Relaxed structures from a DFT study of Sn on C's site in B4C (Cm)

They can include metastable forms and reference structures, such as a clean host or a free molecule. Learned potentials proposed many of the starting structures, and made any amorphous part.

A periodic cell (B96C23Sn, charge -3, atomic moments summing to 0.7 μB), relaxed in r2SCAN:
120
Lattice="-4.8622 0 8.8409 -8.7521 -5.594 -0.0004 8.7521 -5.594 0.0004" pbc="T T T"
B 8.723 -5.588 0.006
B 0.852 -9.758 0.533
B -3.685 -6.953 0.523
B 5.209 -6.938 0.513
B -3.559 -4.241 0.502
B 0.865 -4.161 0.497
B 5.213 -4.23 0.54
B 0.846 -1.434 0.52
B 0.699 -7.024 0.574
B -0.99 -6.406 0.836
B -0.638 -4.572 1.2
B -2.18 -7.526 1.27
B -6.412 -6.524 1.324
B 2.332 -6.499 1.319
B -6.388 -4.714 1.31
B -2.076 -3.613 1.268
B -2.039 -1.859 1.341
B -2.023 -9.287 1.37
B -5.053 -7.548 1.403
B 3.756 -7.46 1.392
B 2.326 -4.705 1.383
B -5.007 -3.672 1.388
B 3.75 -3.744 1.446
B -0.588 -0.896 1.44
B -0.572 -10.275 1.454
B 1.074 -7.133 2.325
B -3.659 -7.004 2.297
B 5.278 -6.936 2.256
B 0.837 -4.255 2.294
B -7.776 -4.218 2.291
B -3.621 -4.162 2.283
B 5.297 -4.217 2.286
B 0.929 -1.439 2.276
B -2.583 -8.371 2.807
B -6.826 -5.623 2.786
Sn -1.799 -5.608 2.791
B 1.895 -5.636 2.796
B -2.622 -2.759 2.772
B -4.39 -8.44 2.919
B -8.69 -5.598 2.914
B -4.398 -2.74 2.892
C 1.177 -8.496 3.09
C 5.465 -5.584 3.09
C 1.026 -2.839 3.104
B 0.342 -5.997 3.321
B -4.073 -5.566 3.312
B -0.119 -7.903 3.461
B 4.144 -5.586 3.608
B -0.315 -2.867 3.602
C -1.508 -8.272 4.048
C -5.709 -5.594 3.954
C 2.819 -5.6 4.121
C -1.672 -2.776 4.082
B -2.397 -11.146 4.403
C -5.085 -8.418 4.398
C -9.426 -5.564 4.383
B -6.777 -2.826 4.429
C -5.06 -2.762 4.404
B 1.94 -2.803 4.409
B -2.894 -5.456 4.592
C -0.254 -5.932 4.663
B -1.495 -9.672 4.896
B -5.859 -6.923 4.862
B -5.836 -4.26 4.87
B -1.547 -1.402 4.932
B 2.824 -6.963 4.97
B -1.55 -6.948 5.009
B 2.81 -4.233 4.956
B -1.774 -4.135 4.979
B -8.78 -6.476 5.745
B -8.769 -4.677 5.75
B -0.083 -4.721 5.745
B -2.97 -10.25 5.829
B -4.43 -9.297 5.779
B -7.357 -7.453 5.797
B -4.423 -7.52 5.782
B -7.331 -3.733 5.826
B -4.435 -3.653 5.816
B -4.414 -1.873 5.781
B -2.979 -0.874 5.845
B 1.417 -7.542 5.939
B -3.029 -6.501 5.918
B 1.35 -3.697 5.851
B 0.023 -6.599 6.011
B -3.08 -4.628 6.013
B -5.861 -6.943 6.639
B -5.857 -4.218 6.634
B -1.462 -9.752 6.674
B -10.21 -6.995 6.679
B -1.494 -4.168 6.673
B 2.865 -4.214 6.7
B -5.851 -1.384 6.715
B -1.529 -7.007 6.76
B -5.022 -8.389 7.213
B -9.289 -5.579 7.21
B -4.994 -2.794 7.224
B -6.823 -8.367 7.303
B -11.129 -5.581 7.307
B -0.65 -5.586 7.28
B -6.759 -2.836 7.326
C -5.714 -5.551 7.359
B -2.421 -5.582 7.392
C -1.417 -8.406 7.535
C 2.98 -5.591 7.531
C -1.369 -2.795 7.486
B -2.718 -2.804 7.937
B -2.758 -8.358 8.005
B 1.623 -5.59 7.962
B -6.81 -5.827 8.357
C -4.09 -8.382 8.523
C -8.355 -5.621 8.511
C 0.314 -5.57 8.541
C -4.029 -2.782 8.501
B -4.85 -5.542 8.647
C -7.613 -8.423 8.792
B -0.523 -8.379 8.82
C -11.897 -5.595 8.793
C -3.146 -5.579 8.835
C -7.567 -2.767 8.778
B -0.569 -2.827 8.837

A periodic cell (B96C23Sn, charge -1, atomic moments summing to 0.6 μB), relaxed in r2SCAN:
120
Lattice="-4.8622 0 8.8409 -8.7521 -5.594 -0.0004 8.7521 -5.594 0.0004" pbc="T T T"
B -0.006 -5.594 0.001
B 0.841 -9.757 0.52
B -3.57 -6.969 0.522
B 0.912 -7.036 0.503
B 5.233 -6.932 0.514
B -3.571 -4.207 0.517
B 0.911 -4.152 0.503
B 5.236 -4.243 0.519
B 0.844 -1.43 0.52
B -2.042 -7.534 1.306
B -6.405 -6.497 1.317
B 2.4 -6.478 1.323
B -6.406 -4.687 1.315
B 2.399 -4.704 1.328
B -2.052 -3.653 1.306
B -2.021 -1.885 1.349
B -0.59 -10.28 1.438
B -2.018 -9.299 1.352
B -5.032 -7.536 1.376
B 3.789 -7.438 1.393
B -0.509 -6.548 1.388
B -0.515 -4.638 1.382
B 3.791 -3.735 1.403
B -5.039 -3.634 1.377
B -0.589 -0.904 1.441
B 0.937 -9.773 2.275
B -3.692 -7.028 2.298
B 0.974 -7.029 2.274
B 5.3 -6.944 2.265
B 0.963 -4.164 2.278
B 5.304 -4.23 2.269
B -3.706 -4.144 2.291
B 0.938 -1.412 2.274
B -2.615 -8.398 2.79
B -6.876 -5.592 2.788
Sn -2.151 -5.581 2.798
B 1.909 -5.594 2.781
B -2.624 -2.779 2.787
B -4.407 -8.447 2.902
B -8.712 -5.593 2.906
B -4.414 -2.727 2.898
B 0.225 -5.606 3.02
C 1.066 -8.396 3.108
C 5.457 -5.588 3.089
C 1.06 -2.791 3.108
B -4.275 -5.586 3.373
B -0.283 -8.375 3.59
B 4.133 -5.593 3.605
B -0.291 -2.809 3.589
C -5.808 -5.591 3.977
C -1.632 -8.338 4.083
C 2.799 -5.595 4.109
C -1.642 -2.846 4.077
B -6.805 -8.375 4.426
C -5.09 -8.404 4.398
B -11.173 -5.594 4.408
C -9.449 -5.591 4.386
B -6.802 -2.812 4.429
C -5.087 -2.78 4.4
C -0.434 -5.626 4.523
B -3.083 -5.566 4.64
B -1.566 -9.728 4.94
B -5.885 -6.912 4.893
B -1.571 -6.908 4.946
B -5.882 -4.272 4.895
B -1.615 -4.279 4.939
B -1.562 -1.457 4.938
B 2.818 -6.964 4.959
B 2.815 -4.224 4.956
B -3.007 -10.278 5.843
B -4.431 -9.289 5.772
B -7.359 -7.452 5.832
B -4.426 -7.504 5.8
B -8.804 -6.494 5.753
B 0.032 -6.495 5.845
B -8.804 -4.693 5.75
B 0.01 -4.696 5.825
B -7.356 -3.732 5.835
B -4.427 -3.686 5.809
B -4.427 -1.901 5.772
B -3.004 -0.908 5.845
B 1.4 -7.503 5.888
B 1.387 -3.683 5.879
B -3.018 -6.528 5.978
B -3.026 -4.655 6.001
B -1.49 -9.762 6.683
B -5.863 -6.958 6.68
B -1.456 -7.008 6.688
B 2.903 -6.971 6.7
B -5.862 -4.227 6.684
B -1.456 -4.177 6.685
B 2.894 -4.217 6.697
B -1.488 -1.425 6.683
B -5.003 -8.392 7.219
B -9.376 -5.592 7.201
B -4.997 -2.795 7.223
B -6.784 -8.381 7.32
B -11.175 -5.594 7.312
B -0.601 -5.592 7.25
B -6.78 -2.805 7.321
B -2.393 -5.593 7.374
C -1.362 -8.386 7.497
C -5.745 -5.594 7.53
C 2.997 -5.594 7.508
C -1.357 -2.801 7.499
B 1.607 -5.588 7.848
B -2.709 -8.391 7.958
B -7.093 -5.591 8.01
B -2.703 -2.801 7.968
C -4.036 -8.401 8.494
C -8.446 -5.588 8.507
C 0.339 -5.583 8.527
C -4.034 -2.786 8.498
C -7.529 -8.404 8.802
B -0.509 -8.362 8.811
C -11.918 -5.592 8.8
C -3.086 -5.593 8.834
B 3.841 -5.594 8.838
C -7.538 -2.769 8.795
B -0.508 -2.817 8.816

A periodic cell (B96C23Sn, charge +1, atomic moments summing to 0.7 μB), relaxed in r2SCAN:
120
Lattice="-4.8622 0 8.8409 -8.7521 -5.594 -0.0004 8.7521 -5.594 0.0004" pbc="T T T"
B 8.729 -5.593 0.005
B 0.848 -9.756 0.529
B -3.579 -6.978 0.507
B 0.904 -7.048 0.509
B 5.236 -6.938 0.517
B -3.577 -4.205 0.505
B 5.239 -4.245 0.518
B 0.903 -4.136 0.511
B 0.85 -1.428 0.529
B -2.051 -7.559 1.307
B -6.395 -6.499 1.318
B 2.384 -6.485 1.333
B -6.396 -4.687 1.318
B 2.384 -4.701 1.333
B -2.055 -3.628 1.308
B -2.013 -9.317 1.365
B -5.03 -7.537 1.373
B 3.785 -7.441 1.405
B -0.512 -6.556 1.394
B -0.516 -4.629 1.389
B 3.787 -3.74 1.409
B -5.033 -3.642 1.376
B -2.015 -1.869 1.364
B -0.574 -10.283 1.45
B -0.574 -0.899 1.452
B -3.683 -7.056 2.287
B -7.798 -7.003 2.282
B 0.973 -7.037 2.278
B 5.294 -6.939 2.269
B -7.799 -4.181 2.283
B 5.297 -4.242 2.27
B -3.685 -4.124 2.286
B 0.969 -4.15 2.281
Sn -2.133 -5.59 2.648
B -2.617 -8.414 2.797
B -6.835 -5.591 2.792
B 1.885 -5.592 2.788
B -2.619 -2.768 2.797
B -4.409 -8.461 2.909
B -8.693 -5.593 2.923
B -4.411 -2.721 2.907
B 0.188 -5.596 2.992
C 1.066 -8.396 3.109
C 5.444 -5.591 3.099
C 1.065 -2.789 3.11
B -4.194 -5.595 3.339
B -0.281 -8.408 3.598
B 4.123 -5.591 3.626
B -0.282 -2.776 3.597
C -5.738 -5.591 3.978
C -1.636 -8.349 4.081
C 2.777 -5.591 4.105
C -1.637 -2.832 4.079
B -6.799 -8.371 4.424
C -5.088 -8.411 4.402
B -11.176 -5.593 4.41
C -9.448 -5.591 4.392
B -6.798 -2.814 4.424
C -5.088 -2.771 4.402
C -0.502 -5.599 4.508
B -2.933 -5.589 4.616
B -1.569 -9.737 4.944
B -5.866 -6.914 4.891
B -5.863 -4.269 4.891
B -1.566 -1.447 4.943
B -1.586 -6.963 4.957
B 2.802 -6.957 4.961
B -1.599 -4.221 4.956
B 2.803 -4.227 4.959
B -3.01 -10.279 5.847
B -4.439 -9.302 5.777
B -4.429 -7.517 5.796
B -7.358 -7.443 5.825
B -8.805 -6.493 5.757
B -0.024 -6.511 5.806
B -8.805 -4.693 5.755
B -0.029 -4.676 5.8
B -7.357 -3.739 5.828
B -4.429 -3.669 5.8
B -4.438 -1.885 5.777
B -3.009 -0.904 5.85
B 1.375 -7.509 5.866
B 1.372 -3.673 5.866
B -3.022 -6.539 5.962
B -3.022 -4.642 5.963
B -1.492 -9.761 6.687
B -5.859 -6.959 6.679
B -1.487 -7.013 6.703
B 2.877 -6.966 6.705
B -5.857 -4.224 6.68
B -1.488 -4.169 6.702
B 2.875 -4.218 6.702
B -1.49 -1.423 6.687
B -5.009 -8.396 7.222
B -9.377 -5.591 7.206
B -0.611 -5.591 7.239
B -5.006 -2.788 7.223
B -6.792 -8.376 7.316
B -11.173 -5.592 7.319
B -6.792 -2.808 7.316
B -2.392 -5.593 7.372
C -1.369 -8.383 7.502
C -5.738 -5.593 7.524
C 3.007 -5.591 7.523
C -1.366 -2.802 7.503
B -2.716 -8.417 7.964
B -7.1 -5.592 7.955
B 1.667 -5.59 7.978
B -2.712 -2.769 7.971
C -4.045 -8.401 8.501
C -8.433 -5.591 8.51
C 0.341 -5.59 8.509
C -4.043 -2.782 8.502
C -7.538 -8.397 8.796
B -0.514 -8.359 8.813
C -11.907 -5.592 8.806
B -4.864 -5.593 8.831
C -3.125 -5.593 8.83
C -7.544 -2.783 8.793
B -0.513 -2.826 8.814

A periodic cell (B96C23Sn, charge +3, atomic moments summing to 0.8 μB), relaxed in r2SCAN:
120
Lattice="-4.8622 0 8.8409 -8.7521 -5.594 -0.0004 8.7521 -5.594 0.0004" pbc="T T T"
C 1.747 -5.598 0.033
B 0.023 -5.595 0.056
B -3.471 -6.99 0.391
B -3.454 -4.216 0.391
B 0.87 -9.752 0.498
B 0.869 -7.046 0.535
B 5.251 -6.947 0.491
B 5.252 -4.25 0.484
B 0.87 -4.143 0.536
B 0.868 -1.434 0.497
B -1.99 -9.321 1.307
B -4.971 -7.535 1.312
B -1.999 -7.517 1.29
B -6.371 -6.505 1.294
B -6.369 -4.698 1.295
B -4.959 -3.682 1.329
B -1.979 -3.665 1.288
B -1.986 -1.865 1.305
B -0.565 -10.285 1.398
B 3.796 -7.462 1.386
B -0.596 -6.507 1.423
B 2.368 -6.503 1.359
B -0.588 -4.679 1.421
B 2.371 -4.704 1.351
B 3.792 -3.742 1.374
B -0.565 -0.895 1.399
B -3.479 -7.144 2.065
B -3.442 -4.028 2.07
B 0.95 -9.77 2.244
B 5.321 -6.944 2.235
B 5.316 -4.245 2.229
B 0.949 -1.417 2.242
B 0.923 -7.022 2.276
B 0.93 -4.169 2.275
B -2.561 -8.418 2.737
B -2.543 -2.757 2.744
B -4.375 -8.435 2.822
B -6.907 -5.594 2.766
B 1.801 -5.596 2.798
B -4.362 -2.759 2.844
B -8.719 -5.593 2.867
B -0.006 -5.593 2.899
C 1.053 -8.401 3.081
C 5.441 -5.594 3.066
C 1.061 -2.789 3.075
Sn -4.034 -5.6 3.295
B -0.298 -8.406 3.535
B 4.098 -5.592 3.534
B -0.287 -2.774 3.537
C -1.641 -8.378 4.054
C -5.973 -5.592 4.058
C 2.768 -5.593 4.073
C -1.627 -2.797 4.059
C -5.091 -8.381 4.34
C -9.459 -5.59 4.346
C -5.089 -2.804 4.349
B 1.927 -8.388 4.384
C -0.73 -5.586 4.4
B 6.312 -5.592 4.381
B 1.929 -2.802 4.381
B -2.379 -5.569 4.564
B -1.571 -9.751 4.905
B -1.552 -7.054 4.935
B 2.819 -6.959 4.916
B -5.981 -6.938 4.873
B -5.98 -4.251 4.879
B 2.821 -4.229 4.913
B -1.542 -4.118 4.947
B -1.566 -1.427 4.906
B -4.412 -9.291 5.74
B -4.495 -7.493 5.744
B -8.822 -6.489 5.713
B -8.822 -4.694 5.712
B -4.413 -1.894 5.745
B -2.996 -10.278 5.825
B -7.41 -7.473 5.816
B 1.368 -7.48 5.832
B -0.059 -6.503 5.761
B -0.055 -4.682 5.764
B -7.41 -3.707 5.82
B -4.496 -3.693 5.753
B 1.371 -3.704 5.833
B -2.996 -0.903 5.827
B -2.968 -6.492 5.918
B -2.96 -4.676 5.926
B -4.367 -5.574 6.381
B -1.483 -9.768 6.658
B -5.932 -7.033 6.67
B -1.476 -7.03 6.717
B 2.897 -6.955 6.665
B -1.47 -4.153 6.721
B 2.902 -4.228 6.661
B -5.931 -4.149 6.675
B -1.482 -1.417 6.657
B -4.998 -8.404 7.206
B -9.339 -5.592 7.164
B -0.583 -5.593 7.206
B -4.999 -2.777 7.212
B -6.804 -8.443 7.307
B -11.147 -5.593 7.302
B -6.804 -2.743 7.309
C -5.499 -5.589 7.442
B -2.362 -5.592 7.442
C -1.37 -8.399 7.485
C 3.033 -5.59 7.484
C -1.368 -2.788 7.481
B -6.971 -5.611 7.661
B -2.7 -8.429 8.006
B 1.701 -5.595 7.998
B -2.696 -2.753 8.01
C -8.264 -5.598 8.378
C -4.049 -8.379 8.482
C 0.353 -5.602 8.473
C -4.046 -2.806 8.485
C -7.51 -8.429 8.762
B -0.483 -8.369 8.777
C -11.882 -5.593 8.778
B 3.902 -5.592 8.804
C -7.504 -2.762 8.764
B -0.489 -2.835 8.772

A periodic cell (B96C23Sn, charge +2), relaxed in r2SCAN:
120
Lattice="-4.8622 0 8.8409 -8.7521 -5.594 -0.0004 8.7521 -5.594 0.0004" pbc="T T T"
B -4.338 -2.78 0.018
B 4.411 -2.831 0.024
B 0.919 -9.74 0.42
B 0.914 -1.465 0.42
B -3.486 -6.97 0.537
B 0.867 -7.036 0.513
B 5.264 -6.942 0.537
B 5.274 -4.257 0.538
B -3.482 -4.23 0.533
B 0.867 -4.166 0.516
B -6.305 -6.522 1.241
B -6.302 -4.689 1.237
B -0.524 -10.256 1.301
B -1.965 -9.3 1.341
B 2.377 -6.502 1.343
B 2.38 -4.7 1.343
B -1.969 -1.905 1.335
B -0.524 -0.945 1.299
B -4.917 -7.508 1.406
B -1.983 -7.498 1.352
B 3.815 -7.471 1.435
B -0.57 -6.506 1.431
B -0.57 -4.693 1.432
B -4.916 -3.697 1.406
B -1.983 -3.706 1.354
B 3.821 -3.728 1.445
B 1.038 -9.738 2.127
B 1.037 -1.463 2.128
B -3.43 -6.976 2.276
B 0.936 -7.026 2.267
B -3.43 -4.226 2.274
B 0.937 -4.174 2.27
B 5.343 -4.229 2.29
B -3.415 -1.378 2.29
B -8.519 -5.601 2.487
B -6.818 -5.601 2.634
B -2.556 -8.386 2.803
B 1.819 -5.6 2.785
B -2.561 -2.811 2.802
B -4.356 -8.399 2.902
B 0.022 -5.601 2.909
B -4.359 -2.809 2.899
C 1.039 -8.435 3.062
C -3.31 -5.602 3.096
C 5.507 -5.603 3.116
C 1.038 -2.766 3.065
B -0.311 -8.37 3.549
B 4.136 -5.607 3.539
B -0.313 -2.825 3.55
B -4.65 -5.601 3.577
C -6.011 -5.6 4.039
C -1.641 -8.354 4.11
C 2.792 -5.599 4.056
C -1.644 -2.844 4.106
C -5.109 -8.388 4.377
B 1.911 -8.396 4.394
Sn -9.036 -5.593 4.368
B -2.454 -5.6 4.425
C -0.709 -5.599 4.401
C -5.109 -2.812 4.374
B 1.912 -2.804 4.395
B 6.18 -5.604 4.53
B -5.972 -6.952 4.927
B 2.8 -6.96 4.913
B -5.971 -4.247 4.925
B 2.799 -4.239 4.912
B -1.573 -7.008 4.951
B -1.578 -4.19 4.951
B -1.688 -9.617 5.087
B -1.684 -1.582 5.087
B -4.481 -9.272 5.75
B -4.455 -7.48 5.748
B -4.456 -3.725 5.749
B -4.48 -1.932 5.747
B 1.357 -7.466 5.827
B -0.06 -6.488 5.764
B -0.063 -4.709 5.762
B 1.356 -3.729 5.83
B -3.089 -10.258 5.91
B -7.373 -7.536 5.889
B -3.019 -6.504 5.859
B -3.022 -4.696 5.858
B -7.372 -3.656 5.892
B -3.086 -0.941 5.913
B -8.92 -6.872 6.104
B -8.928 -4.318 6.103
B -5.877 -6.962 6.693
B -1.488 -7.007 6.702
B 2.869 -6.972 6.668
B -5.879 -4.234 6.688
B -1.493 -4.189 6.702
B 2.865 -4.228 6.666
B -1.653 -9.74 6.811
B -1.648 -1.463 6.811
B -4.995 -8.38 7.191
B -0.614 -5.597 7.223
B -4.997 -2.817 7.192
B -6.77 -8.413 7.349
B -9.403 -5.597 7.281
B -2.418 -5.599 7.338
B -6.768 -2.785 7.346
B -11.211 -5.601 7.362
C -5.756 -5.597 7.522
C 3.009 -5.596 7.465
C -1.313 -8.34 7.565
C -1.325 -2.86 7.57
B -2.672 -8.36 7.986
B -7.089 -5.599 8.03
B 1.677 -5.6 7.979
B -2.681 -2.851 7.986
C -4.025 -8.367 8.444
C -4.032 -2.836 8.445
C -8.43 -5.603 8.54
C 0.347 -5.599 8.503
B 3.904 -5.607 8.748
C -7.487 -8.409 8.825
C -11.882 -5.602 8.767
B -4.869 -5.6 8.837
C -3.138 -5.599 8.818
C -7.48 -2.791 8.828

A periodic cell (B252C62Sn), relaxed in r2SCAN:
315
Lattice="1.4589 0 13.2618 -10.6971 -8.391 -4.4211 10.6971 -8.391 4.4211" pbc="T T T"
B -8.223 -9.299 -3.215
B -8.224 -7.483 -3.215
B -5.367 -9.763 -2.168
B -5.366 -7.019 -2.167
B -8.757 -8.391 -1.809
B -4.499 -11.184 -1.639
B -4.499 -5.598 -1.639
B -6.3 -11.178 -1.539
B -6.3 -5.604 -1.539
C -5.251 -8.391 -1.337
B -2.21 -11.186 -0.855
B -2.21 -5.596 -0.855
B -6.591 -8.391 -0.847
C -3.549 -11.187 -0.351
C -7.951 -8.391 -0.388
C -3.549 -5.595 -0.351
C -2.633 -13.978 -0.032
B -4.374 -8.391 -0.018
C -2.641 -8.391 -0.038
C -2.633 -2.804 -0.032
B 0.876 -12.62 0.511
B -3.496 -12.545 0.517
B -7.908 -9.75 0.509
B -3.501 -9.827 0.51
B 0.872 -9.751 0.526
B -7.908 -7.032 0.51
B -3.501 -6.955 0.51
B 0.872 -7.031 0.526
B -3.496 -4.237 0.517
B 0.876 -4.163 0.51
B -0.492 -15.843 1.23
B -0.492 -0.94 1.23
B -1.959 -14.883 1.312
B -1.984 -13.08 1.336
B 2.383 -12.095 1.34
B -6.378 -10.282 1.323
B 2.38 -10.291 1.348
B -1.993 -9.291 1.332
B -1.993 -7.491 1.332
B -6.378 -6.499 1.323
B 2.38 -6.491 1.348
B 2.383 -4.687 1.34
B -1.984 -3.702 1.336
B -1.959 -1.899 1.312
B -0.569 -12.095 1.423
B -0.571 -10.28 1.429
B -4.948 -9.3 1.413
B -4.948 -7.483 1.412
B -0.571 -6.503 1.43
B -0.569 -4.688 1.423
B 1.058 -15.33 2.092
B 1.059 -1.452 2.092
B -3.421 -12.562 2.266
B 0.937 -12.62 2.267
B 5.324 -12.567 2.267
B -7.803 -9.771 2.267
B -3.429 -9.813 2.257
B 0.946 -9.768 2.273
B 5.317 -9.814 2.29
B -7.803 -7.01 2.267
B -3.429 -6.968 2.257
B 0.946 -7.014 2.273
B 5.317 -6.968 2.289
B -3.42 -4.219 2.266
B 0.937 -4.162 2.266
B 5.324 -4.215 2.267
B -2.536 -13.981 2.787
B 1.82 -11.196 2.787
B -2.555 -8.391 2.776
B 6.201 -8.391 2.803
B 1.82 -5.586 2.787
B -2.536 -2.801 2.787
B 0.024 -11.193 2.901
B -4.35 -8.391 2.879
B 4.401 -8.391 2.921
B 0.024 -5.59 2.901
C 1.046 -14.033 3.057
C -3.289 -11.184 3.087
C 5.454 -11.196 3.101
C -7.7 -8.391 3.087
C 1.082 -8.391 3.099
C -3.288 -5.598 3.087
C 5.454 -5.586 3.101
C 1.046 -2.749 3.057
B 8.507 -8.391 3.542
B -0.295 -13.992 3.58
B -4.63 -11.197 3.56
B 4.111 -11.19 3.574
B -9.039 -8.391 3.591
B -0.263 -8.391 3.567
B -4.63 -5.585 3.56
B 4.111 -5.592 3.574
B -0.295 -2.789 3.58
C -1.63 -13.939 4.117
C -5.969 -11.198 4.062
C 2.77 -11.188 4.075
C -1.604 -8.391 4.065
C 7.174 -8.391 4.076
C -5.969 -5.584 4.062
C 2.77 -5.595 4.075
C -1.63 -2.842 4.117
B 1.916 -13.995 4.409
C 3.661 -13.992 4.376
B -2.43 -11.171 4.416
C -0.694 -11.179 4.394
B 6.33 -11.191 4.417
B -6.804 -8.391 4.39
C -5.067 -8.391 4.36
B 1.953 -8.391 4.42
C 3.685 -8.391 4.404
B -2.43 -5.611 4.416
C -0.694 -5.603 4.394
B 6.33 -5.592 4.417
B 1.916 -2.787 4.409
C 3.661 -2.79 4.376
B -1.558 -12.586 4.948
B 2.815 -12.553 4.928
B -5.919 -9.829 4.909
B 2.826 -9.828 4.945
B 7.213 -9.752 4.94
B -1.55 -9.743 4.935
B -5.918 -6.954 4.909
B -1.55 -7.039 4.936
B 2.826 -6.954 4.944
B 7.212 -7.031 4.94
B -1.558 -4.197 4.947
B 2.815 -4.229 4.928
B 4.33 -13.085 5.747
B -4.409 -9.287 5.727
B -4.409 -7.494 5.727
B 4.331 -3.697 5.747
B 1.379 -13.06 5.848
B -0.046 -12.076 5.766
B 5.76 -12.099 5.843
B -2.993 -10.267 5.841
B -0.042 -10.279 5.758
B 5.767 -10.281 5.849
B -7.362 -9.307 5.816
B 4.339 -9.292 5.768
B -7.362 -7.475 5.816
B 4.339 -7.49 5.768
B -2.993 -6.516 5.841
B -0.041 -6.503 5.758
B 5.767 -6.501 5.849
B -0.046 -4.706 5.766
B 5.76 -4.683 5.843
B 1.379 -3.722 5.848
B 1.372 -14.855 5.923
B -3.001 -12.082 5.855
B 1.382 -9.298 5.851
B 1.382 -7.484 5.851
B -3.001 -4.701 5.855
B 1.372 -1.927 5.923
B -0.064 -15.763 6.033
B -0.063 -1.018 6.032
B -1.484 -12.591 6.696
B 2.905 -12.551 6.68
B -5.833 -9.814 6.651
B -1.477 -9.756 6.684
B 2.899 -9.811 6.692
B 7.293 -9.762 6.691
B -5.834 -6.967 6.651
B -1.477 -7.025 6.685
B 2.898 -6.97 6.692
B 7.293 -7.02 6.691
B -1.485 -4.191 6.696
B 2.906 -4.23 6.681
B 10.941 -8.391 6.835
B 3.78 -13.977 7.196
B -0.604 -11.174 7.205
B -6.739 -8.391 7.244
B -4.961 -8.391 7.169
B 3.769 -8.391 7.216
B -0.604 -5.607 7.205
B 3.78 -2.804 7.196
B 1.993 -13.958 7.328
B -2.396 -11.177 7.315
B 6.359 -11.183 7.32
B 1.975 -8.391 7.322
B -2.396 -5.605 7.315
B 6.359 -5.599 7.32
B 1.994 -2.824 7.328
C -5.689 -11.175 7.492
C 3.028 -11.184 7.514
C -1.337 -8.391 7.513
C 7.347 -8.391 7.516
C -5.689 -5.606 7.492
C 3.028 -5.597 7.514
C -1.388 -13.928 7.567
C -1.388 -2.853 7.567
B 1.684 -11.182 7.988
B -2.682 -8.391 7.971
B 6.016 -8.391 8
B 1.684 -5.6 7.988
C 0.344 -11.178 8.494
C -4.021 -8.391 8.471
C 4.691 -8.391 8.527
C 0.344 -5.604 8.494
Sn 10.266 -8.391 8.636
B -9.17 -8.391 8.689
C -7.437 -8.391 8.689
B -0.489 -13.963 8.85
C 1.248 -13.97 8.806
B -4.827 -11.193 8.814
C -3.105 -11.191 8.806
B 3.893 -11.186 8.838
C 5.629 -11.18 8.822
B -0.478 -8.391 8.837
C 1.254 -8.391 8.815
B -4.827 -5.59 8.814
C -3.105 -5.591 8.806
B 3.893 -5.596 8.838
C 5.628 -5.603 8.822
B -0.489 -2.819 8.85
C 1.248 -2.812 8.806
B 8.096 -8.391 8.945
B -3.957 -9.754 9.339
B -3.957 -7.029 9.339
B 0.389 -15.402 9.37
B -3.982 -12.63 9.362
B 4.769 -12.62 9.356
B 0.387 -12.534 9.359
B 0.394 -9.824 9.361
B 4.75 -9.753 9.379
B 0.394 -6.958 9.361
B 4.75 -7.029 9.379
B -3.982 -4.153 9.362
B 0.387 -4.248 9.359
B 4.769 -4.162 9.356
B 0.389 -1.381 9.37
B 8.993 -9.933 9.493
B 8.993 -6.848 9.493
B 1.905 -14.87 10.166
B 1.895 -13.074 10.164
B -2.472 -12.087 10.18
B 6.272 -12.088 10.19
B -5.389 -10.284 10.221
B -2.466 -10.287 10.177
B 6.237 -10.292 10.222
B 1.898 -9.292 10.184
B 1.898 -7.49 10.184
B -5.389 -6.498 10.221
B -2.466 -6.495 10.177
B 6.237 -6.491 10.222
B -2.472 -4.695 10.18
B 6.272 -4.694 10.19
B 1.895 -3.708 10.164
B 1.904 -1.912 10.166
B -1.058 -14.878 10.274
B -1.05 -13.064 10.281
B 3.318 -12.101 10.264
B 3.309 -10.287 10.276
B -1.048 -9.299 10.268
B -1.049 -7.483 10.268
B 3.309 -6.495 10.276
B 3.317 -4.682 10.264
B -1.05 -3.718 10.281
B -1.058 -1.904 10.274
B 7.619 -9.306 10.356
B 7.618 -7.476 10.357
B 0.464 -15.389 11.091
B 0.466 -12.55 11.107
B 4.836 -12.615 11.105
B 0.463 -9.811 11.11
B 4.811 -9.77 11.129
B 0.463 -6.971 11.11
B 4.81 -7.012 11.129
B 0.466 -4.231 11.107
B 4.835 -4.167 11.105
B 0.464 -1.393 11.091
B 9.143 -9.843 11.207
B 9.143 -6.939 11.207
B 1.344 -13.966 11.604
B 5.688 -11.193 11.645
B 1.337 -8.391 11.629
B 5.688 -5.589 11.645
B 1.344 -2.816 11.604
B -0.45 -13.975 11.742
B 3.901 -11.197 11.747
B -0.458 -8.391 11.737
B 10.047 -8.391 11.743
B 3.9 -5.586 11.747
B -0.45 -2.807 11.742
B 8.245 -8.391 11.823
C 0.594 -11.182 11.937
C 0.594 -5.6 11.937
C 4.952 -8.391 11.955
B 3.659 -13.944 12.352
B 3.611 -8.391 12.427
B 3.659 -2.838 12.351
B 7.972 -11.198 12.453
B 7.972 -5.584 12.453
C 2.322 -13.936 12.851
C 6.629 -11.178 12.936
C 2.274 -8.391 12.928
C 6.629 -5.605 12.936
C 2.322 -2.846 12.851
C 11.032 -8.391 12.988
C 3.188 -11.188 13.239
C 3.188 -5.595 13.239
B 1.459 -11.183 13.259
B 5.814 -8.391 13.285
C 7.539 -8.391 13.28
B 1.459 -5.6 13.259
B 2.418 -15.327 13.635
B 2.418 -1.455 13.635
B 6.688 -9.826 13.808
B 6.688 -6.957 13.808
B 8.21 -9.295 14.62
B 8.209 -7.487 14.62
B 5.272 -13.082 14.675
B 5.254 -9.299 14.717
B 5.253 -7.483 14.717
B 5.272 -3.701 14.675
C 11.295 -8.391 16.28
